Relaxed structures from a DFT study of these cases:
- the Ag-O pair (Ag on Cu's site and interstitial O) in Cu (Fm-3m); 108-site supercell
- Ag on Cu's site in Cu (Fm-3m); 108-site supercell
- interstitial O in Cu (Fm-3m); 108-site supercell

They can include metastable forms, forms that only their symmetry keeps from distorting, and reference structures, such as a clean host or a free molecule. Many lattices were held, and may come from another functional. Learned potentials proposed many of the starting structures, and made any amorphous part.

A supercell with O in place of Cu (107 Cu and 1 O atoms), relaxed in r2SCAN:
108
Lattice="0 0 10.7158 10.7158 0 0 0 10.7158 0" pbc="T T T"
Cu 0.01 0 0
Cu 3.561 0 0
O 7.144 0 0
Cu 1.786 1.794 0
Cu 5.366 1.778 0
Cu 8.922 1.778 0
Cu 3.573 3.571 0
Cu 7.144 3.582 0
Cu 10.714 3.571 0
Cu 1.786 5.358 0
Cu 5.35 5.358 0
Cu 8.938 5.358 0
Cu 3.573 7.145 0
Cu 7.144 7.133 0
Cu 10.714 7.145 0
Cu 1.786 8.922 0
Cu 5.366 8.938 0
Cu 8.922 8.938 0
Cu 1.786 0 1.794
Cu 5.366 0 1.778
Cu 8.922 0 1.778
Cu 3.579 1.782 1.782
Cu 7.144 1.778 1.778
Cu 10.709 1.782 1.782
Cu 1.786 3.571 1.788
Cu 5.362 3.565 1.782
Cu 8.926 3.565 1.782
Cu -0.001 5.358 1.788
Cu 3.573 5.358 1.788
Cu 7.144 5.358 1.794
Cu 1.786 7.145 1.788
Cu 5.362 7.151 1.782
Cu 8.926 7.151 1.782
Cu 3.579 8.934 1.782
Cu 7.144 8.938 1.778
Cu 10.709 8.934 1.782
Cu 3.573 0 3.571
Cu 7.144 0 3.582
Cu 10.714 0 3.571
Cu 1.786 1.788 3.571
Cu 5.362 1.782 3.565
Cu 8.926 1.782 3.565
Cu -0.001 3.571 3.571
Cu 3.573 3.571 3.571
Cu 7.144 3.571 3.571
Cu 1.786 5.358 3.575
Cu 5.356 5.358 3.571
Cu 8.931 5.358 3.571
Cu -0.001 7.145 3.571
Cu 3.573 7.145 3.571
Cu 7.144 7.145 3.571
Cu 1.786 8.928 3.571
Cu 5.362 8.934 3.565
Cu 8.926 8.934 3.565
Cu 1.786 0 5.358
Cu 5.35 0 5.358
Cu 8.938 0 5.358
Cu -0.001 1.788 5.358
Cu 3.573 1.788 5.358
Cu 7.144 1.794 5.358
Cu 1.786 3.575 5.358
Cu 5.356 3.571 5.358
Cu 8.931 3.571 5.358
Cu 0.003 5.358 5.358
Cu 3.569 5.358 5.358
Cu 7.144 5.358 5.358
Cu 1.786 7.141 5.358
Cu 5.356 7.145 5.358
Cu 8.931 7.145 5.358
Cu -0.001 8.928 5.358
Cu 3.573 8.928 5.358
Cu 7.144 8.922 5.358
Cu 3.573 0 7.145
Cu 7.144 0 7.133
Cu 10.714 0 7.145
Cu 1.786 1.788 7.145
Cu -0.001 3.571 7.145
Cu 3.573 3.571 7.145
Cu 7.144 3.571 7.145
Cu 1.786 5.358 7.141
Cu 5.356 5.358 7.145
Cu 8.931 5.358 7.145
Cu -0.001 7.145 7.145
Cu 3.573 7.145 7.145
Cu 7.144 7.145 7.145
Cu 1.786 8.928 7.145
Cu 5.362 1.782 7.151
Cu 8.926 1.782 7.151
Cu 5.362 8.934 7.151
Cu 8.926 8.934 7.151
Cu 1.786 0 8.922
Cu 5.366 0 8.938
Cu 8.922 0 8.938
Cu 3.579 1.782 8.934
Cu 7.144 1.778 8.938
Cu 10.709 1.782 8.934
Cu 1.786 3.571 8.928
Cu 5.362 3.565 8.934
Cu 8.926 3.565 8.934
Cu -0.001 5.358 8.928
Cu 3.573 5.358 8.928
Cu 7.144 5.358 8.922
Cu 1.786 7.145 8.928
Cu 5.362 7.151 8.934
Cu 8.926 7.151 8.934
Cu 3.579 8.934 8.934
Cu 7.144 8.938 8.938
Cu 10.709 8.934 8.934

A supercell with O in place of Cu (107 Cu and 1 O atoms), relaxed in r2SCAN:
108
Lattice="0 0 10.7158 10.7158 0 0 0 10.7158 0" pbc="T T T"
Cu 3.507 0 0
O 6.176 0 0
Cu 10.715 0 0
Cu 1.783 1.799 0
Cu 5.351 1.83 0
Cu 8.939 1.779 0
Cu 0.011 3.579 0
Cu 3.575 3.575 0
Cu 7.163 3.576 0
Cu 1.794 5.358 0
Cu 5.362 5.358 0
Cu 8.943 5.358 0
Cu 0.011 7.136 0
Cu 3.575 7.141 0
Cu 7.163 7.14 0
Cu 1.783 8.917 0
Cu 5.351 8.886 0
Cu 8.939 8.937 0
Cu 1.783 0 1.799
Cu 5.351 0 1.83
Cu 8.939 0 1.779
Cu 3.558 1.791 1.791
Cu 7.168 1.799 1.799
Cu 10.712 1.788 1.788
Cu 1.779 3.577 1.792
Cu 5.359 3.574 1.79
Cu 8.933 3.571 1.783
Cu 3.566 5.358 1.791
Cu 7.148 5.358 1.791
Cu 10.712 5.358 1.788
Cu 1.779 7.138 1.792
Cu 5.359 7.142 1.79
Cu 8.933 7.145 1.783
Cu 3.558 8.925 1.791
Cu 7.168 8.917 1.799
Cu 10.712 8.928 1.788
Cu 0.011 0 3.579
Cu 3.575 0 3.575
Cu 7.163 0 3.576
Cu 1.779 1.792 3.577
Cu 5.359 1.79 3.574
Cu 8.933 1.783 3.571
Cu 3.567 3.575 3.575
Cu 7.143 3.578 3.578
Cu 10.71 3.575 3.575
Cu 1.78 5.358 3.577
Cu 5.355 5.358 3.572
Cu 8.93 5.358 3.573
Cu 3.567 7.141 3.575
Cu 7.143 7.138 3.578
Cu 10.71 7.141 3.575
Cu 1.779 8.924 3.577
Cu 5.359 8.926 3.574
Cu 8.933 8.932 3.571
Cu 1.794 0 5.358
Cu 5.362 0 5.358
Cu 8.943 0 5.358
Cu 3.566 1.791 5.358
Cu 7.148 1.791 5.358
Cu 10.712 1.788 5.358
Cu 1.78 3.577 5.358
Cu 5.355 3.572 5.358
Cu 8.93 3.573 5.358
Cu 3.568 5.358 5.358
Cu 7.141 5.358 5.358
Cu 10.714 5.358 5.358
Cu 1.78 7.139 5.358
Cu 5.355 7.143 5.358
Cu 8.93 7.143 5.358
Cu 3.566 8.925 5.358
Cu 7.148 8.925 5.358
Cu 10.712 8.928 5.358
Cu 0.011 0 7.136
Cu 3.575 0 7.141
Cu 7.163 0 7.14
Cu 1.779 1.792 7.138
Cu 5.359 1.79 7.142
Cu 8.933 1.783 7.145
Cu 3.567 3.575 7.141
Cu 7.143 3.578 7.138
Cu 10.71 3.575 7.141
Cu 1.78 5.358 7.139
Cu 5.355 5.358 7.143
Cu 8.93 5.358 7.143
Cu 3.567 7.141 7.141
Cu 7.143 7.138 7.138
Cu 10.71 7.141 7.141
Cu 1.779 8.924 7.138
Cu 5.359 8.926 7.142
Cu 8.933 8.932 7.145
Cu 1.783 0 8.917
Cu 5.351 0 8.886
Cu 8.939 0 8.937
Cu 3.558 1.791 8.925
Cu 7.168 1.799 8.917
Cu 10.712 1.788 8.928
Cu 1.779 3.577 8.924
Cu 5.359 3.574 8.926
Cu 8.933 3.571 8.932
Cu 3.566 5.358 8.925
Cu 7.148 5.358 8.925
Cu 10.712 5.358 8.928
Cu 1.779 7.138 8.924
Cu 5.359 7.142 8.926
Cu 8.933 7.145 8.932
Cu 3.558 8.925 8.925
Cu 7.168 8.917 8.917
Cu 10.712 8.928 8.928

A supercell with interstitial O (108 Cu and 1 O atoms), relaxed in r2SCAN:
109
Lattice="0 0 10.7158 10.7158 0 0 0 10.7158 0" pbc="T T T"
Cu 0 1.605 1.786
Cu 3.601 1.756 1.786
Cu 7.115 1.756 1.786
O 0 3.572 1.786
Cu 1.967 3.572 1.786
Cu 5.358 3.572 1.786
Cu 8.748 3.572 1.786
Cu 3.601 5.388 1.786
Cu 7.115 5.388 1.786
Cu 0 5.539 1.786
Cu 1.816 7.173 1.786
Cu 5.358 7.158 1.786
Cu 8.9 7.173 1.786
Cu 0 8.93 1.786
Cu 3.586 8.93 1.786
Cu 7.13 8.93 1.786
Cu 1.816 10.687 1.786
Cu 5.358 10.702 1.786
Cu 8.9 10.687 1.786
Cu 1.81 1.762 3.596
Cu 5.358 1.772 3.586
Cu 8.906 1.762 3.596
Cu 3.601 3.572 3.602
Cu 7.115 3.572 3.602
Cu 1.81 5.382 3.596
Cu 5.358 5.372 3.586
Cu 8.906 5.382 3.596
Cu 0 7.173 3.602
Cu 3.584 7.156 3.582
Cu 7.132 7.156 3.582
Cu 1.8 8.93 3.586
Cu 5.358 8.93 3.58
Cu 8.916 8.93 3.586
Cu 0 10.687 3.602
Cu 3.584 10.704 3.582
Cu 7.132 10.704 3.582
Cu 0 3.572 3.753
Cu 0 1.756 5.387
Cu 3.584 1.776 5.37
Cu 7.132 1.776 5.37
Cu 1.816 3.572 5.387
Cu 5.358 3.572 5.372
Cu 8.9 3.572 5.387
Cu 0 5.388 5.387
Cu 3.584 5.368 5.37
Cu 7.132 5.368 5.37
Cu 1.796 7.156 5.37
Cu 5.358 7.152 5.366
Cu 8.919 7.156 5.37
Cu 0 8.93 5.372
Cu 3.58 8.93 5.366
Cu 7.135 8.93 5.366
Cu 1.796 10.704 5.37
Cu 5.358 10.707 5.366
Cu 8.919 10.704 5.37
Cu 1.8 1.772 7.144
Cu 5.358 1.778 7.144
Cu 8.916 1.772 7.144
Cu 0 3.572 7.144
Cu 3.586 3.572 7.144
Cu 7.13 3.572 7.144
Cu 1.8 5.372 7.144
Cu 5.358 5.366 7.144
Cu 8.916 5.372 7.144
Cu 0 7.158 7.144
Cu 3.58 7.152 7.144
Cu 7.135 7.152 7.144
Cu 1.794 8.93 7.144
Cu 5.358 8.93 7.144
Cu 8.922 8.93 7.144
Cu 0 10.702 7.144
Cu 3.58 10.707 7.144
Cu 7.135 10.707 7.144
Cu 0 1.756 8.901
Cu 3.584 1.776 8.918
Cu 7.132 1.776 8.918
Cu 1.816 3.572 8.901
Cu 5.358 3.572 8.916
Cu 8.9 3.572 8.901
Cu 0 5.388 8.901
Cu 3.584 5.368 8.918
Cu 7.132 5.368 8.918
Cu 1.796 7.156 8.918
Cu 5.358 7.152 8.921
Cu 8.919 7.156 8.918
Cu 0 8.93 8.916
Cu 3.58 8.93 8.921
Cu 7.135 8.93 8.921
Cu 1.796 10.704 8.918
Cu 5.358 10.707 8.921
Cu 8.919 10.704 8.918
Cu 0 3.572 10.534
Cu 1.81 1.762 10.692
Cu 5.358 1.772 10.702
Cu 8.906 1.762 10.692
Cu 3.601 3.572 10.686
Cu 7.115 3.572 10.686
Cu 1.81 5.382 10.692
Cu 5.358 5.372 10.702
Cu 8.906 5.382 10.692
Cu 0 7.173 10.686
Cu 3.584 7.156 10.705
Cu 7.132 7.156 10.705
Cu 1.8 8.93 10.702
Cu 5.358 8.93 10.708
Cu 8.916 8.93 10.702
Cu 0 10.687 10.686
Cu 3.584 10.704 10.705
Cu 7.132 10.704 10.705

A supercell with interstitial O (108 Cu and 1 O atoms), relaxed in r2SCAN:
109
Lattice="0 0 10.7158 10.7158 0 0 0 10.7158 0" pbc="T T T"
O 9.823 2.679 0.893
Cu 3.575 1.778 1.794
Cu 7.102 1.772 1.8
Cu 1.828 3.586 1.8
Cu 5.354 3.58 1.794
Cu 0.014 5.4 1.8
Cu 3.585 5.373 1.794
Cu 7.085 5.417 1.794
Cu 8.921 7.147 1.794
Cu 1.801 7.157 1.794
Cu 5.343 7.158 1.792
Cu 0.008 8.926 1.794
Cu 3.587 8.915 1.792
Cu 7.129 8.917 1.794
Cu 1.845 10.657 1.794
Cu 5.345 10.701 1.794
Cu 8.916 10.674 1.8
Cu 0.173 1.613 1.959
Cu 8.757 3.745 1.959
Cu 1.845 1.778 3.631
Cu 5.345 1.778 3.587
Cu 8.916 1.772 3.614
Cu 0.014 3.586 3.614
Cu 3.585 3.579 3.587
Cu 7.085 3.58 3.631
Cu 1.79 5.362 3.576
Cu 5.343 5.375 3.589
Cu 8.922 5.417 3.631
Cu 3.574 7.146 3.583
Cu 0.008 7.157 3.587
Cu 7.127 7.158 3.589
Cu 1.803 8.915 3.589
Cu 5.356 8.928 3.583
Cu 8.922 8.917 3.587
Cu 0.008 10.657 3.631
Cu 3.586 10.699 3.589
Cu 7.139 10.711 3.576
Cu 0.008 1.778 5.361
Cu 3.587 1.78 5.372
Cu 7.129 1.778 5.371
Cu 1.801 3.579 5.371
Cu 5.343 3.578 5.372
Cu 8.921 3.58 5.361
Cu 0.008 5.373 5.371
Cu 3.574 5.369 5.36
Cu 7.127 5.375 5.372
Cu 1.797 7.146 5.36
Cu 5.352 7.15 5.364
Cu 8.924 7.158 5.372
Cu 0.006 8.915 5.372
Cu 3.578 8.923 5.364
Cu 7.133 8.928 5.36
Cu 1.803 10.699 5.372
Cu 5.356 10.705 5.36
Cu 8.922 10.701 5.371
Cu 1.801 1.778 7.131
Cu 5.343 1.78 7.129
Cu 8.921 1.778 7.14
Cu 0.008 3.58 7.14
Cu 3.587 3.578 7.129
Cu 7.129 3.579 7.131
Cu 1.803 5.375 7.129
Cu 5.356 5.369 7.142
Cu 8.922 5.373 7.131
Cu 7.133 7.146 7.142
Cu 0.006 7.158 7.129
Cu 3.578 7.15 7.138
Cu 1.797 8.928 7.142
Cu 5.352 8.923 7.138
Cu 8.924 8.915 7.129
Cu 0.008 10.701 7.131
Cu 3.574 10.705 7.142
Cu 7.127 10.699 7.129
Cu 0.014 1.772 8.888
Cu 3.585 1.778 8.915
Cu 7.085 1.778 8.871
Cu 1.845 3.58 8.871
Cu 5.345 3.579 8.915
Cu 8.916 3.586 8.888
Cu 0.008 5.417 8.871
Cu 3.586 5.375 8.913
Cu 7.139 5.362 8.925
Cu 5.356 7.146 8.919
Cu 1.803 7.158 8.913
Cu 8.922 7.157 8.915
Cu 0.008 8.917 8.915
Cu 3.574 8.928 8.919
Cu 7.127 8.915 8.913
Cu 1.79 10.711 8.925
Cu 5.343 10.699 8.913
Cu 8.922 10.657 8.871
Cu 8.757 1.613 10.543
Cu 0.173 3.745 10.543
Cu 1.828 1.772 10.702
Cu 5.354 1.778 10.707
Cu 3.575 3.58 10.707
Cu 7.102 3.586 10.702
Cu 1.845 5.417 10.708
Cu 5.345 5.373 10.708
Cu 8.916 5.4 10.702
Cu 0.008 7.147 10.707
Cu 3.587 7.158 10.71
Cu 7.129 7.157 10.708
Cu 1.801 8.917 10.708
Cu 5.343 8.915 10.71
Cu 8.921 8.926 10.707
Cu 0.014 10.674 10.702
Cu 3.585 10.701 10.708
Cu 7.085 10.657 10.708

A supercell with Ag in place of Cu and interstitial O (1 Ag, 107 Cu and 1 O atoms), relaxed in r2SCAN:
109
Lattice="0 0 10.7158 10.7158 0 0 0 10.7158 0" pbc="T T T"
Cu 1.786 5.358 0
Cu 1.786 0 1.786
Cu 5.185 0 1.772
Cu 9.103 0 1.772
Cu 0.026 1.813 1.79
Cu 3.546 1.813 1.79
Cu 7.144 1.959 1.772
Cu 1.786 3.584 1.789
Cu 5.331 3.598 1.79
Cu 8.957 3.598 1.79
Cu 0.012 5.358 1.789
Cu 3.56 5.358 1.789
Cu 7.144 5.358 1.786
Cu 1.786 7.132 1.789
Cu 5.331 7.118 1.79
Cu 8.957 7.118 1.79
Cu 7.144 8.757 1.772
Cu 0.026 8.903 1.79
Cu 3.546 8.903 1.79
O 7.144 0 2.055
Cu 0.024 0 3.601
Cu 3.548 0 3.601
Cu 1.786 1.798 3.578
Cu 5.334 1.81 3.611
Cu 8.953 1.81 3.611
Cu 0.011 3.583 3.576
Cu 3.561 3.583 3.576
Cu 7.144 3.596 3.601
Cu 1.786 5.358 3.573
Cu 5.345 5.358 3.578
Cu 8.942 5.358 3.578
Cu 0.011 7.133 3.576
Cu 3.561 7.133 3.576
Cu 7.144 7.12 3.601
Cu 1.786 8.917 3.578
Cu 5.334 8.906 3.611
Cu 8.953 8.906 3.611
Cu 7.144 0 3.927
Cu 1.786 0 5.355
Cu 5.291 0 5.43
Cu 8.996 0 5.43
Cu 0.021 1.803 5.363
Cu 3.551 1.803 5.363
Cu 7.144 1.852 5.43
Cu 1.786 3.585 5.355
Cu 5.341 3.593 5.363
Cu 8.947 3.593 5.363
Cu 0.013 5.358 5.355
Cu 3.559 5.358 5.355
Cu 7.144 5.358 5.355
Cu 1.786 7.131 5.355
Cu 5.341 7.123 5.363
Cu 8.947 7.123 5.363
Cu 0.021 8.913 5.363
Cu 3.551 8.913 5.363
Cu 7.144 8.863 5.43
Cu 0.053 0 7.136
Cu 3.519 0 7.136
Cu 7.144 0 7.139
Cu 1.786 1.805 7.136
Cu 5.324 1.82 7.139
Cu 8.964 1.82 7.139
Cu 0.018 3.59 7.137
Cu 3.554 3.59 7.137
Cu 7.144 3.625 7.136
Cu 1.786 5.358 7.138
Cu 5.339 5.358 7.136
Cu 8.949 5.358 7.136
Cu 0.018 7.126 7.137
Cu 3.554 7.126 7.137
Cu 7.144 7.091 7.136
Cu 1.786 8.911 7.136
Cu 5.324 8.896 7.139
Cu 8.964 8.896 7.139
Cu 5.263 0 8.837
Cu 9.025 0 8.837
Cu 7.144 1.881 8.837
Cu 7.144 8.835 8.837
Cu 1.786 0 8.926
Cu 0.03 1.809 8.914
Cu 3.542 1.809 8.914
Cu 1.786 3.588 8.922
Cu 5.335 3.602 8.914
Cu 8.952 3.602 8.914
Cu 0.017 5.358 8.922
Cu 3.555 5.358 8.922
Cu 7.144 5.358 8.926
Cu 1.786 7.127 8.922
Cu 5.335 7.114 8.914
Cu 8.952 7.114 8.914
Cu 0.03 8.907 8.914
Cu 3.542 8.907 8.914
Ag 7.144 0 10.513
Cu 0.027 0 10.686
Cu 3.545 0 10.686
Cu 1.786 1.801 10.708
Cu 5.297 1.847 10.681
Cu 8.991 1.847 10.681
Cu 0.022 3.594 10.71
Cu 3.55 3.594 10.71
Cu 7.144 3.599 10.686
Cu 5.343 5.358 10.708
Cu 8.945 5.358 10.708
Cu 0.022 7.122 10.71
Cu 3.55 7.122 10.71
Cu 7.144 7.117 10.686
Cu 1.786 8.915 10.708
Cu 5.297 8.869 10.681
Cu 8.991 8.869 10.681

A supercell with Ag in place of Cu and interstitial O (1 Ag, 107 Cu and 1 O atoms), relaxed in r2SCAN:
109
Lattice="0 0 10.7158 10.7158 0 0 0 10.7158 0" pbc="T T T"
Ag 7.147 10.713 0.003
O 8.886 8.973 1.742
Cu 1.808 0.028 1.787
Cu 5.287 0.026 1.835
Cu 0.051 1.839 1.792
Cu 3.559 1.806 1.793
Cu 7.118 1.857 1.835
Cu 1.801 3.583 1.789
Cu 5.338 3.585 1.793
Cu 8.937 3.587 1.793
Cu 0.029 5.336 1.789
Cu 3.561 5.343 1.789
Cu 7.116 5.336 1.787
Cu 8.934 6.983 1.79
Cu 1.808 7.115 1.789
Cu 5.304 7.093 1.792
Cu 0.161 8.925 1.79
Cu 3.557 8.922 1.793
Cu 8.997 0.217 1.853
Cu 6.927 8.863 1.853
Cu 0.038 0.027 3.61
Cu 3.554 0.016 3.599
Cu 7.118 0.026 3.597
Cu 1.798 1.805 3.587
Cu 5.339 1.805 3.593
Cu 8.936 1.839 3.623
Cu 0.019 3.583 3.591
Cu 3.569 3.575 3.584
Cu 7.128 3.59 3.599
Cu 1.797 5.347 3.586
Cu 5.338 5.345 3.587
Cu 8.933 5.336 3.601
Cu 0.023 7.121 3.595
Cu 3.561 7.125 3.591
Cu 7.117 7.106 3.61
Cu 1.808 8.926 3.601
Cu 5.304 8.923 3.623
Cu 8.934 8.925 3.733
Cu 1.798 0.013 5.37
Cu 5.345 0.011 5.371
Cu 8.931 0.028 5.38
Cu 0.016 1.805 5.37
Cu 3.57 1.798 5.369
Cu 7.133 1.799 5.371
Cu 1.797 3.574 5.369
Cu 5.346 3.573 5.369
Cu 8.932 3.583 5.373
Cu 0.014 5.347 5.368
Cu 3.57 5.347 5.369
Cu 7.131 5.346 5.37
Cu 1.797 7.13 5.368
Cu 5.338 7.128 5.37
Cu 8.933 7.115 5.38
Cu 0.029 8.926 5.38
Cu 3.561 8.927 5.373
Cu 7.116 8.929 5.38
Cu 0.027 0.016 7.126
Cu 3.563 0.008 7.135
Cu 7.134 0.01 7.145
Cu 1.797 1.798 7.142
Cu 5.348 1.796 7.14
Cu 8.937 1.806 7.131
Cu 0.012 3.575 7.141
Cu 3.573 3.571 7.145
Cu 7.136 3.581 7.135
Cu 1.797 5.347 7.142
Cu 5.346 5.347 7.142
Cu 8.932 5.343 7.133
Cu 0.019 7.125 7.133
Cu 3.569 7.132 7.141
Cu 7.128 7.117 7.126
Cu 1.801 8.927 7.133
Cu 5.338 8.923 7.131
Cu 8.937 8.922 7.129
Cu 1.799 0.011 8.917
Cu 5.312 0.002 8.884
Cu 8.979 0.026 8.859
Cu 0.021 1.805 8.911
Cu 3.568 1.796 8.92
Cu 7.142 1.831 8.884
Cu 1.797 3.573 8.918
Cu 5.348 3.576 8.92
Cu 8.937 3.585 8.909
Cu 0.016 5.345 8.91
Cu 3.57 5.347 8.918
Cu 7.133 5.345 8.917
Cu 1.798 7.128 8.91
Cu 5.339 7.123 8.911
Cu 8.936 7.093 8.876
Cu 0.051 8.923 8.876
Cu 3.559 8.923 8.909
Cu 7.118 8.881 8.859
Cu 8.997 8.863 10.499
Cu 0.025 0.026 10.69
Cu 3.573 0.01 10.706
Cu 1.799 1.799 10.705
Cu 5.312 1.831 10.714
Cu 8.979 1.857 10.69
Cu 0.027 3.59 10.7
Cu 3.563 3.581 10.708
Cu 7.134 3.57 10.706
Cu 1.798 5.346 10.703
Cu 5.345 5.345 10.705
Cu 8.931 5.336 10.688
Cu 0.038 7.106 10.689
Cu 3.554 7.117 10.7
Cu 7.118 7.119 10.69
Cu 1.808 8.929 10.688
Cu 5.287 8.881 10.69

A supercell with Ag in place of Cu and interstitial O (1 Ag, 107 Cu and 1 O atoms), relaxed in r2SCAN:
109
Lattice="0 0 10.7158 10.7158 0 0 0 10.7158 0" pbc="T T T"
Ag 7.157 0 0.024
Cu 10.681 0 0.035
Cu 1.762 1.81 0.024
Cu 8.969 1.845 0.013
Cu 5.335 1.858 0.026
Cu 0.002 3.597 0.01
Cu 3.559 3.611 0.028
Cu 7.154 3.581 0.009
Cu 1.774 5.358 0.013
Cu 5.37 5.358 0.014
Cu 8.93 5.358 0.007
Cu 0.002 7.119 0.01
Cu 3.559 7.105 0.028
Cu 7.154 7.135 0.009
Cu 1.762 8.906 0.024
Cu 5.335 8.858 0.026
Cu 8.969 8.871 0.013
Cu 3.58 0 0.198
Cu 1.755 0 1.819
Cu 8.971 0 1.847
Cu -0.001 1.803 1.804
Cu 3.562 1.822 1.826
Cu 7.152 1.84 1.842
Cu 1.777 3.586 1.801
Cu 5.36 3.596 1.807
Cu 8.937 3.592 1.8
Cu 3.567 5.358 1.804
Cu 7.152 5.358 1.794
Cu 10.713 5.358 1.797
Cu 1.777 7.129 1.801
Cu 5.36 7.12 1.807
Cu 8.937 7.124 1.8
Cu -0.001 8.913 1.804
Cu 3.562 8.893 1.826
Cu 7.152 8.876 1.842
Cu 5.341 0 1.875
Cu 0.002 0 3.588
Cu 3.556 0 3.592
Cu 7.158 0 3.574
Cu 1.772 1.803 3.579
Cu 5.364 1.809 3.589
Cu 8.938 1.803 3.582
Cu 3.567 3.589 3.579
Cu 7.154 3.595 3.584
Cu 10.713 3.584 3.575
Cu 1.778 5.358 3.575
Cu 5.362 5.358 3.577
Cu 8.937 5.358 3.575
Cu 3.567 7.126 3.579
Cu 7.154 7.121 3.584
Cu 10.713 7.132 3.575
Cu 1.772 8.913 3.579
Cu 5.364 8.906 3.589
Cu 8.938 8.913 3.582
Cu 1.759 0 5.337
Cu 5.387 0 5.332
Cu 8.934 0 5.34
Cu 3.566 1.819 5.334
Cu 7.159 1.801 5.343
Cu 10.71 1.802 5.347
Cu 1.776 3.586 5.348
Cu 5.364 3.592 5.346
Cu 8.937 3.586 5.349
Cu 3.568 5.358 5.346
Cu 7.155 5.358 5.349
Cu 10.712 5.358 5.35
Cu 1.776 7.13 5.348
Cu 5.364 7.124 5.346
Cu 8.937 7.13 5.349
Cu 3.566 8.897 5.334
Cu 7.159 8.915 5.343
Cu 10.71 8.914 5.347
Cu 3.571 0 6.97
Cu 7.188 0 7.102
Cu 10.694 0 7.098
Cu 1.763 1.812 7.12
Cu 5.376 1.824 7.101
Cu 8.938 1.808 7.118
Cu 3.568 3.606 7.112
Cu 7.157 3.596 7.121
Cu 10.709 3.588 7.131
Cu 1.773 5.358 7.129
Cu 5.369 5.358 7.126
Cu 8.935 5.358 7.132
Cu 3.568 7.11 7.112
Cu 7.157 7.119 7.121
Cu 10.709 7.128 7.131
Cu 1.763 8.904 7.12
Cu 5.376 8.892 7.101
Cu 8.938 8.907 7.118
Cu 5.498 0 8.823
Cu 1.585 0 8.927
Cu 8.977 0 8.885
Cu 7.168 1.85 8.884
Cu 10.693 1.828 8.924
Cu 3.57 1.97 8.919
Cu 1.759 3.604 8.927
Cu 5.382 3.611 8.922
Cu 8.934 3.596 8.923
Cu 3.569 5.358 8.926
Cu 7.157 5.358 8.929
Cu 10.707 5.358 8.926
Cu 1.759 7.112 8.927
Cu 5.382 7.105 8.922
Cu 8.934 7.12 8.923
Cu 3.57 8.746 8.919
Cu 7.168 8.866 8.884
Cu 10.693 8.888 8.924
O 3.543 0 8.956
